Relaxed structures: P-3m1 Sb2Te(0001) on P21/m In6S7(100)

8 cells of Sb2Te(0001) on 2 of In6S7(100), with [1-100] along [010]; the film is strained by +4.0% and −0.3% in the plane and −2.6% along its normal. The learned potential PET-MAD placed the film on the substrate, for up to three pairs of terminations. DFT then relaxed up to 6 Å on each side of the interface, with the rest of the substrate held and the rest of the film rigid, and the same atoms of each slab alone.

The interface (72 In, 84 S, 48 Sb and 24 Te atoms), relaxed in r2SCAN+rVV10:
228
Lattice="7.7715 0 0 0 17.2124 0 0 0 57.6" pbc="T T F"
S 2.257 5.088 6.927
S 6.143 5.088 6.927
In 2.748 1.835 7.437
In 6.633 1.835 7.437
S 2.956 14.369 7.543
S 6.841 14.369 7.543
In 0.33 5.202 8.398
In 4.216 5.202 8.398
In 2.922 12.339 8.8
In 6.808 12.339 8.8
S 2.922 9.79 8.939
S 6.808 9.79 8.939
S 1.029 0.164 9.305
S 4.915 0.164 9.305
In 2.953 15.68 9.642
In 6.839 15.68 9.642
S 3.18 3.328 9.916
S 7.066 3.328 9.916
S 0.859 6.584 10.404
S 4.745 6.584 10.404
S 0.981 12.489 10.378
S 4.867 12.489 10.378
In 0.978 9.935 10.609
In 4.864 9.935 10.609
In 0.981 1.917 11.261
In 4.867 1.917 11.261
In 2.839 5.446 11.743
In 6.725 5.446 11.743
In 2.917 14.372 12.117
In 6.803 14.372 12.117
S 2.914 0.894 12.543
S 6.8 0.894 12.543
S 0.971 4.009 13.011
S 4.857 4.009 13.011
S 2.914 11.964 12.974
S 6.8 11.964 12.974
In 0.971 8.779 13.134
In 4.857 8.779 13.134
S 2.914 7.221 13.663
S 6.8 7.221 13.663
S 0.971 14.934 13.695
S 4.857 14.934 13.695
In 2.914 2.609 14.421
In 6.8 2.609 14.421
In 0.971 12.507 14.673
In 4.857 12.507 14.673
S 0.971 9.977 15.46
S 4.857 9.977 15.46
S 0.971 1.334 15.64
S 4.857 1.334 15.64
In 2.914 16.22 15.69
In 6.8 16.22 15.69
In 0.971 6.644 16.243
In 4.857 6.644 16.243
S 2.914 4.317 16.293
S 6.8 4.317 16.293
S 2.914 12.887 16.473
S 6.8 12.887 16.473
In 2.914 10.357 17.26
In 6.8 10.357 17.26
In 0.971 3.042 17.512
In 4.857 3.042 17.512
S 2.914 7.931 18.238
S 6.8 7.931 18.238
S 0.971 15.643 18.27
S 4.857 15.643 18.27
In 2.914 14.085 18.799
In 6.8 14.085 18.799
S 2.914 1.643 18.922
S 6.8 1.643 18.922
S 0.971 10.9 18.959
S 4.857 10.9 18.959
S 0.971 4.757 19.389
S 4.857 4.757 19.389
In 0.971 8.52 19.836
In 4.857 8.52 19.836
In 0.971 0.131 20.229
In 4.857 0.131 20.229
In 2.914 3.636 20.637
In 6.8 3.636 20.637
In 2.914 12.46 21.03
In 6.8 12.46 21.03
S 2.914 16.223 21.477
S 6.8 16.223 21.477
S 0.971 2.125 21.944
S 4.857 2.125 21.944
S 2.914 10.08 21.907
S 6.8 10.08 21.907
In 0.971 6.895 22.067
In 4.857 6.895 22.067
S 2.914 5.337 22.596
S 6.8 5.337 22.596
S 0.971 13.05 22.628
S 4.857 13.05 22.628
In 2.914 0.725 23.354
In 6.8 0.725 23.354
In 0.971 10.623 23.606
In 4.857 10.623 23.606
S 0.971 8.093 24.393
S 4.857 8.093 24.393
In 2.914 14.336 24.623
In 6.8 14.336 24.623
S 0.971 16.663 24.573
S 4.857 16.663 24.573
S 2.914 2.433 25.226
S 6.8 2.433 25.226
In 0.971 4.76 25.176
In 4.857 4.76 25.176
S 2.914 11.003 25.407
S 6.8 11.003 25.407
In 2.914 8.473 26.193
In 6.8 8.473 26.193
In 0.971 1.159 26.445
In 4.857 1.159 26.445
S 2.914 6.047 27.171
S 6.8 6.047 27.171
S 0.971 13.759 27.203
S 4.857 13.759 27.203
In 2.914 12.201 27.732
In 6.8 12.201 27.732
S 0.971 9.016 27.892
S 4.857 9.016 27.892
S 2.914 16.972 27.855
S 6.8 16.972 27.855
S 1.056 2.92 28.285
S 4.875 2.881 28.322
In 4.848 6.623 28.75
In 0.973 6.616 28.755
In 1.012 15.543 29.091
In 4.896 15.527 29.123
In 6.863 1.917 29.538
In 2.944 1.841 29.647
In 2.924 11.068 30.286
In 6.805 11.072 30.28
S 2.945 14.37 30.406
S 6.883 14.362 30.381
S 6.803 8.502 30.529
S 2.924 8.501 30.557
S 0.726 0.429 30.832
S 4.665 0.354 30.948
In 0.993 5.252 31.207
In 4.788 5.271 31.197
S 6.741 3.643 31.5
S 2.886 3.543 31.647
S 0.973 11.23 31.965
S 4.871 11.233 31.969
In 0.963 8.692 32.121
In 4.871 8.697 32.13
In 7.253 15.851 32.334
In 3.454 15.806 32.364
S 1.006 6.591 33.306
S 5.011 6.592 33.314
In 1.032 1.814 33.526
In 5.542 1.996 33.575
S 5.365 15.287 33.779
S 1.488 16.136 33.781
Sb 3.074 6.193 35.793
Sb 6.985 8.399 35.824
Sb 3.121 10.489 35.84
Sb 7.017 12.636 35.846
Sb 6.983 4.075 35.892
Sb 3.102 1.892 35.967
Sb 3.129 14.69 36.018
Sb 6.964 16.989 36.035
Sb 0.508 6.263 37.349
Sb 4.409 8.338 37.317
Sb 4.42 4.112 37.391
Sb 0.553 10.502 37.357
Sb 4.505 12.547 37.414
Sb 0.506 14.748 37.431
Sb 0.485 1.956 37.475
Sb 4.383 16.9 37.466
Sb 5.743 1.905 39.669
Sb 1.854 4.047 39.676
Sb 5.746 6.188 39.663
Sb 1.848 8.345 39.67
Sb 5.743 10.487 39.669
Sb 1.852 12.642 39.672
Sb 5.741 14.802 39.672
Sb 1.855 16.955 39.68
Sb 3.166 1.89 41.165
Sb 7.052 4.042 41.165
Sb 3.166 6.193 41.165
Sb 7.052 8.345 41.165
Sb 3.166 10.496 41.165
Sb 7.052 12.648 41.165
Sb 3.166 14.799 41.165
Sb 7.052 16.951 41.165
Te 0.543 1.892 43.63
Te 4.429 4.043 43.63
Te 0.543 6.195 43.63
Te 4.429 8.347 43.63
Te 0.543 10.498 43.63
Te 4.429 12.65 43.63
Te 0.543 14.801 43.63
Te 4.429 16.953 43.63
Sb 5.733 1.893 45.277
Sb 1.847 4.044 45.277
Sb 5.733 6.196 45.277
Sb 1.847 8.348 45.277
Sb 5.733 10.499 45.277
Sb 1.847 12.651 45.277
Sb 5.733 14.802 45.277
Sb 1.847 16.954 45.277
Te 3.203 1.892 47.157
Te 7.089 4.044 47.157
Te 3.203 6.195 47.157
Te 7.089 8.347 47.157
Te 3.203 10.499 47.157
Te 7.089 12.65 47.157
Te 3.203 14.802 47.157
Te 7.089 16.953 47.157
Sb 0.669 1.898 49.084
Sb 4.555 4.05 49.084
Sb 0.669 6.201 49.084
Sb 4.555 8.353 49.084
Sb 0.669 10.504 49.084
Sb 4.555 12.656 49.084
Sb 0.669 14.807 49.084
Sb 4.555 16.959 49.084
Te 5.87 1.891 50.721
Te 1.984 4.043 50.721
Te 5.87 6.194 50.721
Te 1.984 8.346 50.721
Te 5.87 10.498 50.721
Te 1.984 12.649 50.721
Te 5.87 14.801 50.721
Te 1.984 16.952 50.721

The strained slab of P-3m1 Sb2Te(0001) alone (48 Sb and 24 Te atoms), relaxed in r2SCAN+rVV10:
72
Lattice="7.7715 0 0 0 17.2124 0 0 0 28" pbc="T T F"
Sb 3.102 1.901 6.571
Sb 6.989 4.052 6.571
Sb 3.102 6.203 6.569
Sb 6.987 8.355 6.571
Sb 3.103 10.507 6.57
Sb 6.989 12.658 6.572
Sb 3.103 14.81 6.571
Sb 6.988 16.961 6.572
Sb 0.522 1.9 8.067
Sb 4.409 4.053 8.066
Sb 0.522 6.204 8.066
Sb 4.407 8.354 8.066
Sb 0.523 10.506 8.067
Sb 4.408 12.658 8.067
Sb 0.523 14.81 8.067
Sb 4.408 16.962 8.067
Sb 5.749 1.901 10.351
Sb 1.863 4.052 10.351
Sb 5.749 6.203 10.351
Sb 1.863 8.355 10.352
Sb 5.749 10.507 10.351
Sb 1.863 12.658 10.351
Sb 5.749 14.81 10.351
Sb 1.863 16.961 10.351
Sb 3.176 1.9 11.839
Sb 7.062 4.052 11.839
Sb 3.176 6.203 11.839
Sb 7.062 8.355 11.839
Sb 3.176 10.506 11.839
Sb 7.062 12.658 11.839
Sb 3.176 14.809 11.839
Sb 7.062 16.961 11.839
Te 0.554 1.902 14.304
Te 4.439 4.053 14.304
Te 0.554 6.205 14.304
Te 4.439 8.356 14.304
Te 0.554 10.508 14.304
Te 4.439 12.659 14.304
Te 0.554 14.811 14.304
Te 4.439 16.963 14.304
Sb 5.743 1.903 15.952
Sb 1.857 4.054 15.952
Sb 5.743 6.206 15.952
Sb 1.857 8.357 15.952
Sb 5.743 10.509 15.952
Sb 1.857 12.661 15.952
Sb 5.743 14.812 15.952
Sb 1.857 16.964 15.952
Te 3.213 1.902 17.831
Te 7.099 4.054 17.831
Te 3.213 6.205 17.831
Te 7.099 8.357 17.831
Te 3.213 10.508 17.831
Te 7.099 12.66 17.831
Te 3.213 14.812 17.831
Te 7.099 16.963 17.831
Sb 0.679 1.908 19.758
Sb 4.565 4.059 19.758
Sb 0.679 6.211 19.758
Sb 4.565 8.363 19.758
Sb 0.679 10.514 19.758
Sb 4.565 12.666 19.758
Sb 0.679 14.817 19.758
Sb 4.565 16.969 19.758
Te 5.88 1.901 21.395
Te 1.994 4.053 21.395
Te 5.88 6.204 21.395
Te 1.994 8.356 21.395
Te 5.88 10.508 21.395
Te 1.994 12.659 21.395
Te 5.88 14.811 21.395
Te 1.994 16.962 21.395

The interface (72 In, 84 S, 48 Sb and 24 Te atoms), relaxed in r2SCAN+rVV10:
228
Lattice="7.7715 0 0 0 17.2124 0 0 0 57.6" pbc="T T F"
In 1.604 8.182 7.077
In 5.489 8.182 7.077
S 2.642 5.654 7.315
S 6.528 5.654 7.315
S 2.95 14.439 7.759
S 6.836 14.439 7.759
In 0.734 5.016 8.803
In 4.62 5.016 8.803
In 2.924 12.444 9.009
In 6.81 12.444 9.009
S 2.963 9.79 9.136
S 6.849 9.79 9.136
S 1.01 0.207 9.514
S 4.896 0.207 9.514
In 2.95 15.823 9.858
In 6.835 15.823 9.858
S 3.119 3.475 10.131
S 7.004 3.475 10.131
S 0.984 12.449 10.573
S 4.87 12.449 10.573
S 1.001 6.647 10.679
S 4.887 6.647 10.679
In 1.03 9.939 10.871
In 4.916 9.939 10.871
In 0.937 1.861 11.446
In 4.823 1.861 11.446
In 2.936 5.43 11.965
In 6.822 5.43 11.965
In 2.915 14.412 12.313
In 6.801 14.412 12.313
S 2.914 0.894 12.77
S 6.8 0.894 12.77
S 0.971 4.009 13.238
S 4.857 4.009 13.238
S 2.914 11.964 13.201
S 6.8 11.964 13.201
In 0.971 8.779 13.36
In 4.857 8.779 13.36
S 2.914 7.221 13.889
S 6.8 7.221 13.889
S 0.971 14.934 13.921
S 4.857 14.934 13.921
In 2.914 2.609 14.647
In 6.8 2.609 14.647
In 0.971 12.507 14.9
In 4.857 12.507 14.9
S 0.971 9.977 15.686
S 4.857 9.977 15.686
S 0.971 1.334 15.867
S 4.857 1.334 15.867
In 2.914 16.22 15.917
In 6.8 16.22 15.917
S 2.914 4.317 16.519
S 6.8 4.317 16.519
In 0.971 6.644 16.469
In 4.857 6.644 16.469
S 2.914 12.887 16.7
S 6.8 12.887 16.7
In 2.914 10.357 17.486
In 6.8 10.357 17.486
In 0.971 3.042 17.738
In 4.857 3.042 17.738
S 2.914 7.931 18.464
S 6.8 7.931 18.464
S 0.971 15.643 18.496
S 4.857 15.643 18.496
In 2.914 14.085 19.026
In 6.8 14.085 19.026
S 2.914 1.643 19.148
S 6.8 1.643 19.148
S 0.971 10.9 19.185
S 4.857 10.9 19.185
S 0.971 4.757 19.616
S 4.857 4.757 19.616
In 0.971 8.52 20.062
In 4.857 8.52 20.062
In 0.971 0.131 20.455
In 4.857 0.131 20.455
In 2.914 3.636 20.863
In 6.8 3.636 20.863
In 2.914 12.46 21.257
In 6.8 12.46 21.257
S 2.914 16.223 21.703
S 6.8 16.223 21.703
S 2.914 10.08 22.134
S 6.8 10.08 22.134
S 0.971 2.125 22.171
S 4.857 2.125 22.171
In 0.971 6.895 22.293
In 4.857 6.895 22.293
S 2.914 5.337 22.823
S 6.8 5.337 22.823
S 0.971 13.05 22.855
S 4.857 13.05 22.855
In 2.914 0.725 23.581
In 6.8 0.725 23.581
In 0.971 10.623 23.833
In 4.857 10.623 23.833
S 0.971 8.093 24.619
S 4.857 8.093 24.619
In 2.914 14.336 24.85
In 6.8 14.336 24.85
S 0.971 16.663 24.8
S 4.857 16.663 24.8
In 0.971 4.76 25.402
In 4.857 4.76 25.402
S 2.914 2.433 25.452
S 6.8 2.433 25.452
S 2.914 11.003 25.633
S 6.8 11.003 25.633
In 2.914 8.473 26.419
In 6.8 8.473 26.419
In 0.971 1.159 26.671
In 4.857 1.159 26.671
S 2.914 6.047 27.397
S 6.8 6.047 27.397
S 0.971 13.759 27.429
S 4.857 13.759 27.429
In 2.914 12.201 27.959
In 6.8 12.201 27.959
S 0.971 9.016 28.118
S 4.857 9.016 28.118
S 2.914 16.972 28.081
S 6.8 16.972 28.081
S 0.905 2.898 28.509
S 4.781 2.932 28.469
In 0.97 6.58 29.01
In 4.86 6.596 29.018
In 0.961 15.495 29.336
In 4.859 15.489 29.352
In 2.849 1.865 29.776
In 6.693 1.878 29.757
In 3.001 10.639 30.208
In 6.911 10.737 30.294
S 2.907 14.302 30.549
S 6.808 14.326 30.604
S 4.997 0.322 31.031
S 1.065 0.281 31.12
S 3.103 8.288 31.123
S 6.804 8.344 31.096
In 0.973 4.99 31.344
In 4.9 5.016 31.328
S 2.941 3.438 31.768
S 6.806 3.415 31.786
S 4.892 11.341 31.765
S 1.107 11.062 31.95
In 2.679 15.979 32.375
In 6.65 16.087 32.382
In 1.093 8.45 32.603
In 5.018 8.839 32.9
S 0.747 6.168 33.55
S 4.6 6.359 33.487
In 0.053 12.656 33.843
S 0.754 15.287 33.84
S 4.626 15.596 33.822
In 4.833 12.824 34.046
Sb 6.102 5.752 35.477
Sb 5.897 10.097 35.465
Sb 2.128 8.231 35.643
Sb 2.404 3.821 35.729
Sb 6.389 1.701 35.876
Sb 2.354 12.598 35.945
Sb 2.453 16.96 36.011
Sb 6.324 14.703 36.282
Sb 7.251 8.007 36.937
Sb 3.576 6.061 37.102
Sb 3.51 10.228 37.213
Sb -0.001 3.766 37.338
Sb 3.866 1.875 37.394
Sb 3.661 14.787 37.53
Sb 7.711 16.952 37.53
Sb 7.638 12.571 37.59
Sb 1.063 1.822 39.643
Sb 1.084 14.614 39.621
Sb 4.973 3.94 39.672
Sb 1.119 6.08 39.657
Sb 4.984 8.235 39.663
Sb 1.115 10.368 39.677
Sb 4.997 12.526 39.672
Sb 4.931 16.832 39.702
Sb 6.306 1.778 41.164
Sb 2.421 3.93 41.164
Sb 6.306 6.081 41.164
Sb 2.421 8.233 41.164
Sb 6.306 10.384 41.164
Sb 2.421 12.536 41.164
Sb 6.306 14.687 41.164
Sb 2.421 16.839 41.164
Te 3.684 1.78 43.629
Te 7.57 3.931 43.629
Te 3.684 6.083 43.629
Te 7.57 8.235 43.629
Te 3.684 10.386 43.629
Te 7.57 12.538 43.629
Te 3.684 14.689 43.629
Te 7.57 16.841 43.629
Sb 1.102 1.781 45.276
Sb 4.987 3.932 45.276
Sb 1.102 6.084 45.276
Sb 4.987 8.236 45.276
Sb 1.102 10.387 45.276
Sb 4.987 12.539 45.276
Sb 1.102 14.69 45.276
Sb 4.987 16.842 45.276
Te 6.343 1.78 47.156
Te 2.458 3.932 47.156
Te 6.343 6.083 47.156
Te 2.458 8.235 47.156
Te 6.343 10.386 47.156
Te 2.458 12.538 47.156
Te 6.343 14.69 47.156
Te 2.458 16.841 47.156
Sb 3.81 1.786 49.083
Sb 7.696 3.938 49.083
Sb 3.81 6.089 49.083
Sb 7.696 8.241 49.083
Sb 3.81 10.392 49.083
Sb 7.696 12.544 49.083
Sb 3.81 14.695 49.083
Sb 7.696 16.847 49.083
Te 1.239 1.779 50.72
Te 5.124 3.931 50.72
Te 1.239 6.082 50.72
Te 5.124 8.234 50.72
Te 1.239 10.386 50.72
Te 5.124 12.537 50.72
Te 1.239 14.689 50.72
Te 5.124 16.84 50.72

The interface (72 In, 84 S, 48 Sb and 24 Te atoms), relaxed in r2SCAN+rVV10:
228
Lattice="7.7715 0 0 0 17.2124 0 0 0 57.6" pbc="T T F"
S 0.864 11.903 6.535
S 4.749 11.903 6.535
S 2.322 5.773 6.795
S 6.207 5.773 6.795
In 0.778 9.01 6.845
In 4.664 9.01 6.845
In 2.818 12.104 8.117
In 6.704 12.104 8.117
In 0.373 5.335 8.187
In 4.259 5.335 8.187
S 1.019 0.325 9.104
S 4.905 0.325 9.104
S 2.854 9.769 9.204
S 6.739 9.769 9.204
S 3.065 3.527 9.726
S 6.95 3.527 9.726
S 0.969 12.912 9.904
S 4.855 12.912 9.904
In 2.962 16.423 10.209
In 6.848 16.423 10.209
S 0.85 6.712 10.265
S 4.736 6.712 10.265
In 0.907 10.511 10.76
In 4.793 10.511 10.76
In 0.986 2.16 10.975
In 4.871 2.16 10.975
In 2.806 5.522 11.438
In 6.692 5.522 11.438
In 2.893 14.264 11.844
In 6.779 14.264 11.844
S 2.914 0.894 12.32
S 6.8 0.894 12.32
S 0.971 4.009 12.788
S 4.857 4.009 12.788
S 2.914 11.964 12.751
S 6.8 11.964 12.751
In 0.971 8.779 12.91
In 4.857 8.779 12.91
S 2.914 7.221 13.44
S 6.8 7.221 13.44
S 0.971 14.934 13.472
S 4.857 14.934 13.472
In 2.914 2.609 14.197
In 6.8 2.609 14.197
In 0.971 12.507 14.45
In 4.857 12.507 14.45
S 0.971 9.977 15.236
S 4.857 9.977 15.236
S 0.971 1.334 15.417
S 4.857 1.334 15.417
In 2.914 16.22 15.467
In 6.8 16.22 15.467
In 0.971 6.644 16.019
In 4.857 6.644 16.019
S 2.914 4.317 16.069
S 6.8 4.317 16.069
S 2.914 12.887 16.25
S 6.8 12.887 16.25
In 2.914 10.357 17.036
In 6.8 10.357 17.036
In 0.971 3.042 17.288
In 4.857 3.042 17.288
S 2.914 7.931 18.014
S 6.8 7.931 18.014
S 0.971 15.643 18.046
S 4.857 15.643 18.046
In 2.914 14.085 18.576
In 6.8 14.085 18.576
S 2.914 1.643 18.698
S 6.8 1.643 18.698
S 0.971 10.9 18.735
S 4.857 10.9 18.735
S 0.971 4.757 19.166
S 4.857 4.757 19.166
In 0.971 8.52 19.612
In 4.857 8.52 19.612
In 0.971 0.131 20.006
In 4.857 0.131 20.006
In 2.914 3.636 20.413
In 6.8 3.636 20.413
In 2.914 12.46 20.807
In 6.8 12.46 20.807
S 2.914 16.223 21.253
S 6.8 16.223 21.253
S 0.971 2.125 21.721
S 4.857 2.125 21.721
S 2.914 10.08 21.684
S 6.8 10.08 21.684
In 0.971 6.895 21.843
In 4.857 6.895 21.843
S 2.914 5.337 22.373
S 6.8 5.337 22.373
S 0.971 13.05 22.405
S 4.857 13.05 22.405
In 2.914 0.725 23.131
In 6.8 0.725 23.131
In 0.971 10.623 23.383
In 4.857 10.623 23.383
S 0.971 8.093 24.169
S 4.857 8.093 24.169
S 0.971 16.663 24.35
S 4.857 16.663 24.35
In 2.914 14.336 24.4
In 6.8 14.336 24.4
S 2.914 2.433 25.002
S 6.8 2.433 25.002
In 0.971 4.76 24.952
In 4.857 4.76 24.952
S 2.914 11.003 25.183
S 6.8 11.003 25.183
In 2.914 8.473 25.969
In 6.8 8.473 25.969
In 0.971 1.159 26.221
In 4.857 1.159 26.221
S 2.914 6.047 26.947
S 6.8 6.047 26.947
S 0.971 13.759 26.979
S 4.857 13.759 26.979
In 2.914 12.201 27.509
In 6.8 12.201 27.509
S 2.914 16.972 27.631
S 6.8 16.972 27.631
S 0.971 9.016 27.668
S 4.857 9.016 27.668
S 0.942 2.729 28.28
S 4.816 2.738 28.272
In 1.041 6.704 28.614
In 4.927 6.705 28.61
In 4.715 15.43 28.935
In 0.828 15.415 28.951
In 6.769 1.536 29.549
In 2.889 1.519 29.569
In 3.055 10.504 29.694
In 6.962 10.509 29.693
S 2.767 14.2 30.121
S 6.627 14.2 30.117
In 0.965 4.535 30.296
In 4.846 4.536 30.294
S 2.885 8.04 30.416
S 6.776 8.035 30.373
S 4.97 0.121 30.735
S 1.06 0.107 30.759
S 4.982 11.142 31.27
S 1.09 11.158 31.324
S 2.914 3.375 31.405
S 6.799 3.381 31.401
In 5.26 8.791 32.249
In 5.987 15.43 32.218
In 2.136 15.452 32.205
In 1.349 8.812 32.287
S 0.178 14.864 33.575
S 4.044 15.3 33.688
S 7.23 8.688 33.831
S 3.361 8.783 33.833
In 7.222 11.905 33.789
In 3.918 11.577 34.159
Sb 5.522 1.225 36.222
Sb 1.646 3.369 36.254
Sb 5.504 5.518 36.253
Sb 1.569 7.614 36.318
Sb 1.563 11.966 36.319
Sb 5.546 14.096 36.323
Sb 1.659 16.364 36.255
Sb 5.483 9.826 36.431
Sb 6.827 3.363 37.732
Sb 2.924 14.186 37.734
Sb 6.847 16.32 37.745
Sb 2.982 1.258 37.777
Sb 2.949 5.485 37.783
Sb 6.794 7.595 37.836
Sb 2.857 9.769 37.818
Sb 6.758 11.979 37.913
Sb 0.361 1.224 40.067
Sb 4.247 3.376 40.066
Sb 0.356 5.525 40.072
Sb 4.242 7.68 40.072
Sb 0.369 9.83 40.074
Sb 4.257 11.979 40.071
Sb 0.368 14.131 40.069
Sb 4.248 16.278 40.063
Sb 5.561 1.222 41.559
Sb 1.675 3.373 41.559
Sb 5.561 5.525 41.559
Sb 1.675 7.676 41.559
Sb 5.561 9.828 41.559
Sb 1.675 11.979 41.559
Sb 5.561 14.131 41.559
Sb 1.675 16.283 41.559
Te 2.939 1.224 44.024
Te 6.825 3.375 44.024
Te 2.939 5.527 44.024
Te 6.825 7.678 44.024
Te 2.939 9.83 44.024
Te 6.825 11.981 44.024
Te 2.939 14.133 44.024
Te 6.825 16.284 44.024
Sb 0.357 1.224 45.671
Sb 4.242 3.376 45.671
Sb 0.357 5.528 45.671
Sb 4.242 7.679 45.671
Sb 0.357 9.831 45.671
Sb 4.242 11.982 45.671
Sb 0.357 14.134 45.671
Sb 4.242 16.285 45.671
Te 5.598 1.224 47.551
Te 1.712 3.376 47.551
Te 5.598 5.527 47.551
Te 1.712 7.679 47.551
Te 5.598 9.83 47.551
Te 1.712 11.982 47.551
Te 5.598 14.133 47.551
Te 1.712 16.285 47.551
Sb 3.065 1.23 49.478
Sb 6.95 3.381 49.478
Sb 3.065 5.533 49.478
Sb 6.95 7.684 49.478
Sb 3.065 9.836 49.478
Sb 6.95 11.987 49.478
Sb 3.065 14.139 49.478
Sb 6.95 16.291 49.478
Te 0.494 1.223 51.114
Te 4.379 3.374 51.114
Te 0.494 5.526 51.114
Te 4.379 7.678 51.114
Te 0.494 9.829 51.114
Te 4.379 11.981 51.114
Te 0.494 14.132 51.114
Te 4.379 16.284 51.114
